Computed properties of CaMgHf2P4 (P4/mmm)

CaMgHf2P4 was modelled from CaMgTi2P4 (P4/mmm; itself a randomly generated crystal) by replacing Ti by Hf.

How was it computed?
PBE: plane-wave DFT, gave the structure
MACE-MPA-0: machine-learned potential, relaxed for itself
r2SCAN: meta-GGA DFT, relaxed for itself

Computing times, on virtual CPUs of a shared Intel Xeon (Granite Rapids) server
Method | k-points | One run
PBE | 7×7×7 | 25 s on 1 CPU
r2SCAN | 7×7×7 | 42 s on 1 CPU
MACE-MPA-0 | n/a | under 1 s on 1 CPU
One run is the wall time to compute the 8-atom cell from scratch, at fixed geometry with those k-points, plus any analysis of its bands, orbitals and charges, which differs between methods.

The density of states is a broadened average over interpolated bands, and can be 20% or more from the value at the Fermi level itself. The formation energy's elemental references include orthorhombic P.

Where are the atoms?
The crystal is tetragonal (P4/mmm). Its primitive cell in JSON:
{"lattice_angstrom": [[5.3863, 0.0, 0.0], [0.0, 5.3863, 0.0], [0.0, 0.0, 5.3485]], "species": ["Mg", "P", "P", "P", "P", "Ca", "Hf", "Hf"], "fractional": [[0.5, 0.5, 0.5], [0.5, 0.0, 0.5], [0.0, 0.0, 0.0], [0.5, 0.5, 0.0], [0.0, 0.5, 0.5], [0.0, 0.0, 0.5], [0.5, 0.0, 0.0], [0.0, 0.5, 0.0]]}

What is known of its stability?
At 0 K, PBE finds no imaginary vibration at the zone centre.

What does the calculation predict?
Property | PBE | MACE-MPA-0 | r2SCAN
Formation energy (eV/atom) | −0.968 | −0.955 | −1.106
Volume per atom (Å³) | 19.40 | 19.23 | 19.32
Bulk modulus (GPa) | 98 | 95 | 103
Density of states at E_F (states/eV per atom) | 0.23 | n/a | 0.19
Shear modulus (GPa) | 60 | 59 | 67
Debye temperature from elasticity (K) | 395 | 389 | 416
Highest phonon at Γ (cm⁻¹) | 399 | 386 | 415

It has no band gap in PBE, and the states at the Fermi level are mainly P p and Hf d.